Relaxed surfaces of CaGaC3 (P63/mmc)

Miller indices refer to the conventional cell with roughly a = 4.3 Å, c = 17.3 Å. A slab's termination, or an adsorbate's site, needn't be the most stable one. Unless it was free, the lattice is the bulk crystal's, which may come from another functional.

A (0001) slab (12 C, 4 Ca and 4 Ga atoms), relaxed in r2SCAN with the first 9 atoms held:
20
Lattice="4.3114 0 0 -2.1557 3.7338 0 0 0 29.9671" pbc="T T F"
Ga 0 0 11.824
Ga 2.156 1.245 11.824
Ca 0 2.489 13.828
C 1.437 0 16.139
C 2.874 0 16.139
C -0.719 1.245 16.139
C 0.719 1.245 16.139
C -1.437 2.489 16.139
C 1.437 2.489 16.139
C -0.718 1.246 7.473
C 0.718 1.246 7.473
C -1.436 2.489 7.473
C 1.436 2.489 7.473
C -0.718 3.733 7.473
C 0.718 3.733 7.473
Ca 0 2.489 9.84
Ca 2.156 1.245 18.436
Ga 0 0 20.416
Ga 0 2.489 20.563
Ca 2.156 1.245 22.431
